Relaxed surfaces of VZrB2O6 (R-3)

Miller indices refer to the conventional cell with roughly a = 4.8 Å, c = 15.2 Å. A slab's termination, or an adsorbate's site, needn't be the most stable one. Unless it was free, the lattice is the bulk crystal's, which may come from another functional.

A (10-14) slab with CO added as an adsorbate (12 B, 1 C, 37 O, 6 V and 6 Zr atoms), relaxed in r2SCAN with the first 20 atoms held:
62
Lattice="8.9153 0 0 3.7535 8.0866 0 0 0 22.2628" pbc="T T F"
O 3.661 0.546 6.319
O 7.615 1.189 6.329
O 9.994 4.59 6.315
O 5.033 5.232 6.327
O 2.905 3.161 6.94
O 9.243 7.204 6.942
B 4.808 0.319 7.022
B 7.995 2.26 7.002
O 7.301 3.501 6.968
B 2.225 4.362 7.02
B 5.414 6.303 6.999
O 4.72 7.544 6.966
V 5.131 3.356 7.081
V 11.464 7.399 7.081
Zr 2.001 1.246 7.222
Zr 8.338 5.29 7.224
O 9.156 2.244 7.826
O 6.576 6.286 7.822
O 5.23 1.295 7.926
O 2.645 5.337 7.925
O 7.569 0.034 9.148
O 2.616 0.898 9.113
O 5.011 4.073 9.136
O 8.939 4.932 9.108
V 8.994 2.889 9.809
O 4.256 6.812 9.847
V 6.414 6.939 9.806
Zr 5.82 0.939 9.9
O 6.842 2.763 9.86
O 2.237 3.113 9.884
B 6.148 3.945 9.91
Zr 3.265 4.971 9.883
B 9.302 5.989 9.934
O 8.577 7.147 9.895
B 12.468 7.99 9.909
B 2.961 1.955 9.953
O 9.119 0.939 10.723
O 6.545 4.988 10.72
O 10.406 5.867 10.735
O 4.046 1.843 10.783
O 8.72 3.636 11.65
O 6.148 7.672 11.656
O 6.378 0.629 11.946
O 3.813 4.654 11.935
B 9.681 3.709 12.646
Zr 0.924 0.701 12.678
O 1.702 2.707 12.725
Zr 7.269 4.757 12.677
B 4.313 5.689 12.745
V 10.182 6.682 12.668
B 7.094 7.752 12.665
B 6.893 1.654 12.753
V 3.831 2.686 12.789
O 8.043 6.766 12.785
O 6.189 2.842 12.874
O 3.595 6.868 12.862
O 8.09 1.455 13.382
O 5.515 5.511 13.37
O 3.079 0.711 13.506
O 9.445 4.754 13.493
C 3.861 3.291 14.744
O 3.922 3.55 15.848

A (10-14) slab with CO added as an adsorbate (12 B, 1 C, 37 O, 6 V and 6 Zr atoms), relaxed in r2SCAN with the first 20 atoms held:
62
Lattice="8.9153 0 0 3.7535 8.0866 0 0 0 22.2628" pbc="T T F"
O 3.661 0.546 6.319
O 7.615 1.189 6.329
O 9.994 4.59 6.315
O 5.033 5.232 6.327
O 2.905 3.161 6.94
O 9.243 7.204 6.942
B 4.808 0.319 7.022
B 7.995 2.26 7.002
O 7.301 3.501 6.968
B 2.225 4.362 7.02
B 5.414 6.303 6.999
O 4.72 7.544 6.966
V 5.131 3.356 7.081
V 11.464 7.399 7.081
Zr 2.001 1.246 7.222
Zr 8.338 5.29 7.224
O 9.156 2.244 7.826
O 6.576 6.286 7.822
O 5.23 1.295 7.926
O 2.645 5.337 7.925
O 2.593 0.866 9.117
O 5.036 4.049 9.092
O 8.929 4.922 9.116
O 11.352 8.077 9.077
B 12.484 7.952 9.826
Zr 5.864 0.913 9.876
B 2.987 1.929 9.922
O 6.885 2.757 9.858
V 9.025 2.926 9.869
O 2.259 3.085 9.891
B 6.164 3.923 9.862
Zr 3.287 4.938 9.869
B 9.324 5.98 9.928
O 4.301 6.801 9.858
V 6.45 6.953 9.892
O 8.596 7.135 9.904
O 9.123 0.932 10.63
O 4.117 1.809 10.677
O 6.555 4.961 10.684
O 10.456 5.851 10.678
O 6.497 0.508 11.838
O 3.88 4.567 11.844
O 8.902 3.607 11.891
O 6.312 7.682 11.941
Zr 0.791 0.577 12.522
Zr 7.169 4.61 12.63
B 6.902 1.496 12.735
V 4.008 2.511 12.666
B 10.04 3.598 12.734
B 4.318 5.548 12.729
V 10.334 6.551 12.66
O 1.833 2.37 12.786
O 6.208 2.689 12.802
O 8.178 6.432 12.785
O 3.64 6.753 12.81
B 7.476 7.666 12.758
O 4.099 0.646 13.442
O 8.051 1.287 13.447
O 10.374 4.674 13.442
O 5.464 5.321 13.429
C 8.065 4.09 14.943
O 8.435 3.874 15.982

A (10-14) slab with CO added as an adsorbate (12 B, 1 C, 37 O, 6 V and 6 Zr atoms), relaxed in r2SCAN with the first 20 atoms held:
62
Lattice="8.9153 0 0 3.7535 8.0866 0 0 0 22.2628" pbc="T T F"
O 3.661 0.546 6.319
O 7.615 1.189 6.329
O 9.994 4.59 6.315
O 5.033 5.232 6.327
O 2.905 3.161 6.94
O 9.243 7.204 6.942
B 4.808 0.319 7.022
B 7.995 2.26 7.002
O 7.301 3.501 6.968
B 2.225 4.362 7.02
B 5.414 6.303 6.999
O 4.72 7.544 6.966
V 5.131 3.356 7.081
V 11.464 7.399 7.081
Zr 2.001 1.246 7.222
Zr 8.338 5.29 7.224
O 9.156 2.244 7.826
O 6.576 6.286 7.822
O 5.23 1.295 7.926
O 2.645 5.337 7.925
O 2.594 0.876 9.115
O 5.001 4.037 9.077
O 8.938 4.927 9.123
O 11.352 8.078 9.078
B 6.134 3.911 9.822
B 12.484 7.957 9.827
Zr 5.859 0.898 9.88
B 2.988 1.937 9.922
O 6.872 2.761 9.851
V 9.023 2.928 9.872
O 2.257 3.09 9.896
Zr 3.258 4.957 9.886
B 9.325 5.982 9.949
O 4.3 6.804 9.853
V 6.446 6.967 9.868
O 8.592 7.136 9.904
O 9.127 0.934 10.63
O 6.534 4.975 10.625
O 4.118 1.808 10.675
O 10.442 5.858 10.72
O 6.495 0.494 11.838
O 3.923 4.55 11.825
O 8.888 3.617 11.922
O 6.315 7.636 11.913
Zr 0.812 0.557 12.521
Zr 7.119 4.598 12.514
B 6.92 1.485 12.725
V 4.008 2.488 12.669
B 10.06 3.59 12.722
B 4.333 5.53 12.73
B 7.473 7.623 12.739
O 1.838 2.349 12.753
O 6.226 2.681 12.798
O 8.17 6.383 12.76
V 10.329 6.571 12.809
O 3.652 6.733 12.799
O 4.085 0.608 13.419
O 8.08 1.291 13.414
O 10.467 4.654 13.389
O 5.477 5.307 13.439
C 10.212 7.239 14.732
O 10.144 7.563 15.819

A (10-14) slab with CO added as an adsorbate (12 B, 1 C, 37 O, 6 V and 6 Zr atoms), relaxed in r2SCAN with the first 20 atoms held:
62
Lattice="8.9153 0 0 3.7535 8.0866 0 0 0 22.2628" pbc="T T F"
O 3.661 0.546 6.319
O 7.615 1.189 6.329
O 9.994 4.59 6.315
O 5.033 5.232 6.327
O 2.905 3.161 6.94
O 9.243 7.204 6.942
B 4.808 0.319 7.022
B 7.995 2.26 7.002
O 7.301 3.501 6.968
B 2.225 4.362 7.02
B 5.414 6.303 6.999
O 4.72 7.544 6.966
V 5.131 3.356 7.081
V 11.464 7.399 7.081
Zr 2.001 1.246 7.222
Zr 8.338 5.29 7.224
O 9.156 2.244 7.826
O 6.576 6.286 7.822
O 5.23 1.295 7.926
O 2.645 5.337 7.925
O 7.57 0.034 9.147
O 2.616 0.898 9.113
O 5.011 4.073 9.136
O 8.94 4.932 9.108
V 8.995 2.89 9.808
O 4.256 6.811 9.847
V 6.414 6.937 9.805
Zr 5.82 0.94 9.9
O 6.843 2.763 9.859
O 2.238 3.112 9.883
B 6.148 3.945 9.91
Zr 3.264 4.97 9.883
B 9.302 5.99 9.933
O 8.577 7.147 9.893
B 12.468 7.989 9.908
B 2.962 1.954 9.953
O 9.12 0.939 10.723
O 6.546 4.986 10.721
O 10.407 5.868 10.735
O 4.047 1.841 10.783
O 8.722 3.636 11.649
O 6.149 7.669 11.651
O 6.378 0.628 11.946
O 3.813 4.654 11.934
B 9.682 3.709 12.646
Zr 0.927 0.698 12.675
O 1.705 2.708 12.727
Zr 7.27 4.755 12.679
B 4.313 5.688 12.743
V 10.179 6.682 12.666
B 7.096 7.751 12.659
B 6.896 1.653 12.752
V 3.831 2.686 12.794
O 8.044 6.765 12.781
O 6.195 2.842 12.873
O 3.597 6.868 12.862
O 8.094 1.452 13.379
O 5.515 5.51 13.369
O 3.079 0.711 13.498
O 9.445 4.753 13.494
C 3.834 3.321 14.741
O 3.855 3.616 15.837

A (10-14) slab (12 B, 36 O, 6 V and 6 Zr atoms), relaxed in r2SCAN with the first 20 atoms held:
60
Lattice="8.9153 0 0 3.7535 8.0866 0 0 0 22.2628" pbc="T T F"
O 3.661 0.546 6.319
O 7.615 1.189 6.329
O 9.994 4.59 6.315
O 5.033 5.232 6.327
O 2.905 3.161 6.94
O 9.243 7.204 6.942
B 4.808 0.319 7.022
B 7.995 2.26 7.002
O 7.301 3.501 6.968
B 2.225 4.362 7.02
B 5.414 6.303 6.999
O 4.72 7.544 6.966
V 5.131 3.356 7.081
V 11.464 7.399 7.081
Zr 2.001 1.246 7.222
Zr 8.338 5.29 7.224
O 9.156 2.244 7.826
O 6.576 6.286 7.822
O 5.23 1.295 7.926
O 2.645 5.337 7.925
O 7.594 0.032 9.138
O 2.609 0.89 9.106
O 5.014 4.078 9.138
O 8.943 4.931 9.109
V 9 2.891 9.814
V 6.421 6.936 9.812
Zr 5.848 0.93 9.888
B 2.971 1.947 9.931
O 6.847 2.766 9.858
O 2.248 3.105 9.889
B 6.152 3.948 9.911
Zr 3.268 4.974 9.887
B 9.305 5.988 9.934
O 4.268 6.81 9.854
O 8.583 7.147 9.891
B 12.486 7.99 9.91
O 9.127 0.94 10.728
O 4.074 1.828 10.735
O 6.547 4.986 10.728
O 10.409 5.869 10.738
O 8.728 3.635 11.66
O 6.151 7.683 11.658
O 6.38 0.632 11.945
O 3.802 4.674 11.943
Zr 0.929 0.711 12.688
V 3.838 2.644 12.668
B 9.675 3.714 12.67
Zr 7.263 4.754 12.687
V 10.173 6.688 12.669
B 7.094 7.757 12.672
B 6.893 1.657 12.757
O 1.705 2.725 12.783
B 4.312 5.701 12.754
O 8.038 6.767 12.787
O 6.185 2.842 12.882
O 3.603 6.884 12.877
O 8.089 1.459 13.386
O 5.509 5.506 13.384
O 3.081 0.716 13.513
O 9.418 4.76 13.511

A (10-14) slab with H2O added as an adsorbate (12 B, 2 H, 37 O, 6 V and 6 Zr atoms), relaxed in r2SCAN with the first 20 atoms held:
63
Lattice="8.9153 0 0 3.7535 8.0866 0 0 0 22.2628" pbc="T T F"
O 3.661 0.546 6.319
O 7.615 1.189 6.329
O 9.994 4.59 6.315
O 5.033 5.232 6.327
O 2.905 3.161 6.94
O 9.243 7.204 6.942
B 4.808 0.319 7.022
B 7.995 2.26 7.002
O 7.301 3.501 6.968
B 2.225 4.362 7.02
B 5.414 6.303 6.999
O 4.72 7.544 6.966
V 5.131 3.356 7.081
V 11.464 7.399 7.081
Zr 2.001 1.246 7.222
Zr 8.338 5.29 7.224
O 9.156 2.244 7.826
O 6.576 6.286 7.822
O 5.23 1.295 7.926
O 2.645 5.337 7.925
O 7.637 0.007 9.111
O 2.598 0.885 9.111
O 5.017 4.028 9.069
O 8.927 4.893 9.116
B 6.151 3.906 9.81
Zr 5.885 0.879 9.852
B 2.993 1.935 9.934
O 6.881 2.754 9.864
V 9.04 2.887 9.917
O 2.276 3.096 9.912
Zr 3.288 4.972 9.865
B 9.321 5.961 9.913
O 4.314 6.798 9.869
V 6.443 6.98 9.859
O 8.597 7.12 9.872
B 12.519 7.981 9.909
O 6.546 4.979 10.608
O 9.139 0.909 10.738
O 4.128 1.792 10.681
O 10.45 5.845 10.667
O 3.942 4.552 11.829
O 6.394 0.513 11.864
O 6.358 7.697 11.886
O 8.896 3.651 11.983
Zr 7.112 4.587 12.488
V 4.005 2.571 12.617
V 10.38 6.548 12.648
B 6.854 1.501 12.722
B 4.335 5.552 12.727
O 8.187 6.41 12.745
B 7.451 7.573 12.686
Zr 0.819 0.577 12.83
O 1.87 2.411 12.77
O 6.18 2.716 12.781
B 10.089 3.633 12.768
O 3.623 6.726 12.787
O 10.484 4.701 13.438
O 5.487 5.348 13.439
O 4.05 0.575 13.54
O 7.969 1.29 13.455
H 3.293 0.568 14.201
O 1.72 0.186 14.599
H 5.401 7.429 15.056

A (10-14) slab with H2O added as an adsorbate (12 B, 2 H, 37 O, 6 V and 6 Zr atoms), relaxed in r2SCAN with the first 20 atoms held:
63
Lattice="8.9153 0 0 3.7535 8.0866 0 0 0 22.2628" pbc="T T F"
O 3.661 0.546 6.319
O 7.615 1.189 6.329
O 9.994 4.59 6.315
O 5.033 5.232 6.327
O 2.905 3.161 6.94
O 9.243 7.204 6.942
B 4.808 0.319 7.022
B 7.995 2.26 7.002
O 7.301 3.501 6.968
B 2.225 4.362 7.02
B 5.414 6.303 6.999
O 4.72 7.544 6.966
V 5.131 3.356 7.081
V 11.464 7.399 7.081
Zr 2.001 1.246 7.222
Zr 8.338 5.29 7.224
O 9.156 2.244 7.826
O 6.576 6.286 7.822
O 5.23 1.295 7.926
O 2.645 5.337 7.925
O 2.607 0.877 9.117
O 5.027 4.089 9.143
O 8.932 4.933 9.112
O 11.311 8.035 9.081
O 6.866 2.767 9.83
V 9.007 2.903 9.789
B 12.46 7.929 9.807
Zr 5.856 0.933 9.879
B 2.985 1.935 9.934
O 2.243 3.083 9.91
B 6.17 3.95 9.9
Zr 3.252 4.942 9.896
B 9.31 5.985 9.943
O 4.287 6.789 9.855
V 6.439 6.968 9.901
O 8.599 7.151 9.894
O 9.089 0.93 10.576
O 4.113 1.839 10.699
O 6.599 4.972 10.726
O 10.403 5.82 10.745
O 8.766 3.372 11.753
O 6.488 0.59 11.875
O 3.83 4.669 11.917
O 6.213 7.898 11.903
Zr 0.664 0.698 12.504
O 8.061 6.615 12.643
V 3.966 2.622 12.675
Zr 7.322 4.678 12.681
B 4.377 5.655 12.745
V 10.182 6.634 12.75
B 7.354 7.816 12.709
B 6.855 1.602 12.771
O 6.166 2.792 12.837
B 9.722 3.531 12.762
O 1.747 2.519 12.914
O 3.675 6.854 12.868
O 5.559 5.43 13.375
O 4.001 0.737 13.494
O 7.973 1.387 13.546
O 9.445 4.621 13.529
H 5.254 0.054 14.366
O 9.81 7.589 14.614
H 6.755 0.129 14.846

A (10-14) slab with H2O added as an adsorbate (12 B, 2 H, 37 O, 6 V and 6 Zr atoms), relaxed in r2SCAN with the first 20 atoms held:
63
Lattice="8.9153 0 0 3.7535 8.0866 0 0 0 22.2628" pbc="T T F"
O 3.661 0.546 6.319
O 7.615 1.189 6.329
O 9.994 4.59 6.315
O 5.033 5.232 6.327
O 2.905 3.161 6.94
O 9.243 7.204 6.942
B 4.808 0.319 7.022
B 7.995 2.26 7.002
O 7.301 3.501 6.968
B 2.225 4.362 7.02
B 5.414 6.303 6.999
O 4.72 7.544 6.966
V 5.131 3.356 7.081
V 11.464 7.399 7.081
Zr 2.001 1.246 7.222
Zr 8.338 5.29 7.224
O 9.156 2.244 7.826
O 6.576 6.286 7.822
O 5.23 1.295 7.926
O 2.645 5.337 7.925
O 2.599 0.874 9.116
O 5.011 4.034 9.08
O 8.922 4.919 9.12
O 11.346 8.071 9.074
B 6.142 3.913 9.828
B 12.482 7.952 9.816
Zr 5.859 0.898 9.878
B 2.99 1.93 9.932
O 6.876 2.76 9.86
V 9.025 2.927 9.873
O 2.26 3.083 9.907
Zr 3.266 4.95 9.89
B 9.325 5.973 9.936
O 4.302 6.803 9.854
V 6.447 6.969 9.875
O 8.596 7.13 9.906
O 9.121 0.935 10.614
O 6.538 4.975 10.636
O 4.116 1.797 10.692
O 10.45 5.835 10.688
O 6.512 0.528 11.834
O 3.918 4.553 11.844
O 8.889 3.582 11.936
O 6.309 7.688 11.936
Zr 0.768 0.56 12.51
Zr 7.139 4.593 12.526
B 6.919 1.504 12.738
V 3.996 2.498 12.681
B 4.341 5.531 12.747
V 10.332 6.556 12.745
O 1.838 2.324 12.784
O 6.212 2.687 12.836
B 10.06 3.57 12.753
O 8.144 6.392 12.753
O 3.666 6.737 12.826
B 7.456 7.624 12.751
O 10.448 4.634 13.416
O 5.489 5.306 13.447
O 4.097 0.587 13.479
O 8.058 1.295 13.468
H 9.121 8.022 14.405
O 9.92 7.471 14.641
H 10.604 8.083 14.932

A (10-14) slab with H2O added as an adsorbate (12 B, 2 H, 37 O, 6 V and 6 Zr atoms), relaxed in r2SCAN with the first 20 atoms held:
63
Lattice="8.9153 0 0 3.7535 8.0866 0 0 0 22.2628" pbc="T T F"
O 3.661 0.546 6.319
O 7.615 1.189 6.329
O 9.994 4.59 6.315
O 5.033 5.232 6.327
O 2.905 3.161 6.94
O 9.243 7.204 6.942
B 4.808 0.319 7.022
B 7.995 2.26 7.002
O 7.301 3.501 6.968
B 2.225 4.362 7.02
B 5.414 6.303 6.999
O 4.72 7.544 6.966
V 5.131 3.356 7.081
V 11.464 7.399 7.081
Zr 2.001 1.246 7.222
Zr 8.338 5.29 7.224
O 9.156 2.244 7.826
O 6.576 6.286 7.822
O 5.23 1.295 7.926
O 2.645 5.337 7.925
O 7.637 0.007 9.113
O 2.6 0.885 9.111
O 5.017 4.025 9.07
O 8.928 4.892 9.116
B 6.151 3.904 9.811
Zr 5.885 0.878 9.852
B 2.994 1.935 9.935
O 6.882 2.753 9.868
V 9.041 2.884 9.918
O 2.276 3.095 9.915
Zr 3.288 4.972 9.864
B 9.321 5.96 9.912
O 4.315 6.795 9.866
V 6.443 6.981 9.857
O 8.597 7.119 9.873
B 12.52 7.978 9.911
O 6.547 4.98 10.605
O 9.142 0.904 10.741
O 4.129 1.79 10.684
O 10.45 5.844 10.668
O 3.944 4.546 11.827
O 6.395 0.51 11.863
O 6.363 7.696 11.881
O 8.902 3.649 11.983
Zr 7.118 4.581 12.482
V 4.007 2.568 12.619
V 10.382 6.545 12.648
B 6.856 1.496 12.722
B 4.339 5.546 12.722
O 8.19 6.405 12.741
B 7.456 7.568 12.679
Zr 0.826 0.571 12.834
O 1.872 2.407 12.777
O 6.185 2.713 12.781
B 10.092 3.63 12.771
O 3.627 6.719 12.782
O 10.489 4.698 13.441
O 5.492 5.342 13.436
O 4.059 0.571 13.534
O 7.973 1.284 13.455
H 3.316 0.558 14.204
O 1.727 0.135 14.595
H 5.421 7.343 14.984

A (10-14) slab with H2O added as an adsorbate (12 B, 2 H, 37 O, 6 V and 6 Zr atoms), relaxed in r2SCAN with the first 20 atoms held:
63
Lattice="8.9153 0 0 3.7535 8.0866 0 0 0 22.2628" pbc="T T F"
O 3.661 0.546 6.319
O 7.615 1.189 6.329
O 9.994 4.59 6.315
O 5.033 5.232 6.327
O 2.905 3.161 6.94
O 9.243 7.204 6.942
B 4.808 0.319 7.022
B 7.995 2.26 7.002
O 7.301 3.501 6.968
B 2.225 4.362 7.02
B 5.414 6.303 6.999
O 4.72 7.544 6.966
V 5.131 3.356 7.081
V 11.464 7.399 7.081
Zr 2.001 1.246 7.222
Zr 8.338 5.29 7.224
O 9.156 2.244 7.826
O 6.576 6.286 7.822
O 5.23 1.295 7.926
O 2.645 5.337 7.925
O 7.624 0.009 9.099
O 2.595 0.892 9.113
O 5.009 4.027 9.07
O 8.928 4.9 9.118
B 6.145 3.909 9.809
Zr 5.869 0.89 9.863
B 2.99 1.941 9.937
O 6.879 2.76 9.862
V 9.031 2.903 9.907
O 2.261 3.097 9.926
Zr 3.284 4.962 9.878
B 9.322 5.967 9.917
O 4.306 6.798 9.858
V 6.443 6.982 9.855
O 8.597 7.125 9.877
B 12.504 7.97 9.879
O 6.541 4.985 10.6
O 9.136 0.91 10.71
O 4.125 1.806 10.682
O 10.45 5.848 10.674
O 6.436 0.521 11.843
O 3.963 4.545 11.843
O 6.329 7.678 11.863
O 8.878 3.647 11.982
Zr 7.101 4.601 12.484
Zr 0.812 0.566 12.698
B 6.869 1.499 12.728
V 3.989 2.497 12.667
B 4.324 5.545 12.741
O 8.155 6.393 12.741
V 10.336 6.551 12.658
B 7.465 7.628 12.686
O 1.826 2.386 12.815
O 6.193 2.708 12.806
B 10.059 3.625 12.785
O 3.61 6.723 12.79
O 8.006 1.276 13.438
O 10.465 4.696 13.439
O 4.045 0.584 13.463
O 5.471 5.382 13.49
H 2.694 0.169 14.528
H 5.516 6.972 14.55
O 5.502 7.954 14.617

A (10-14) slab (12 B, 36 O, 6 V and 6 Zr atoms), relaxed in r2SCAN with the first 20 atoms held:
60
Lattice="8.9153 0 0 3.7535 8.0866 0 0 0 22.2628" pbc="T T F"
O 3.661 0.546 6.319
O 7.615 1.189 6.329
O 9.994 4.59 6.315
O 5.033 5.232 6.327
O 2.905 3.161 6.94
O 9.243 7.204 6.942
B 4.808 0.319 7.022
B 7.995 2.26 7.002
O 7.301 3.501 6.968
B 2.225 4.362 7.02
B 5.414 6.303 6.999
O 4.72 7.544 6.966
V 5.131 3.356 7.081
V 11.464 7.399 7.081
Zr 2.001 1.246 7.222
Zr 8.338 5.29 7.224
O 9.156 2.244 7.826
O 6.576 6.286 7.822
O 5.23 1.295 7.926
O 2.645 5.337 7.925
O 2.593 0.875 9.117
O 5.021 4.039 9.078
O 8.928 4.917 9.119
O 11.355 8.082 9.079
B 6.151 3.913 9.83
B 12.485 7.955 9.831
Zr 5.861 0.902 9.88
B 2.988 1.935 9.927
O 6.882 2.759 9.859
V 9.028 2.923 9.881
O 2.258 3.089 9.901
Zr 3.279 4.945 9.879
B 9.323 5.977 9.927
O 4.301 6.802 9.857
V 6.447 6.968 9.878
O 8.593 7.132 9.9
O 9.126 0.928 10.641
O 6.547 4.974 10.638
O 4.118 1.807 10.679
O 10.453 5.851 10.679
O 6.495 0.504 11.832
O 3.913 4.548 11.831
O 8.899 3.603 11.939
O 6.318 7.645 11.938
Zr 0.801 0.553 12.535
Zr 7.135 4.596 12.533
B 6.914 1.479 12.739
V 4.01 2.487 12.678
B 4.333 5.523 12.737
V 10.345 6.531 12.678
O 1.84 2.34 12.791
O 6.233 2.681 12.815
B 10.065 3.584 12.759
O 8.173 6.384 12.792
O 3.652 6.725 12.815
B 7.481 7.626 12.759
O 4.113 0.611 13.428
O 8.058 1.253 13.444
O 10.452 4.654 13.428
O 5.478 5.297 13.441
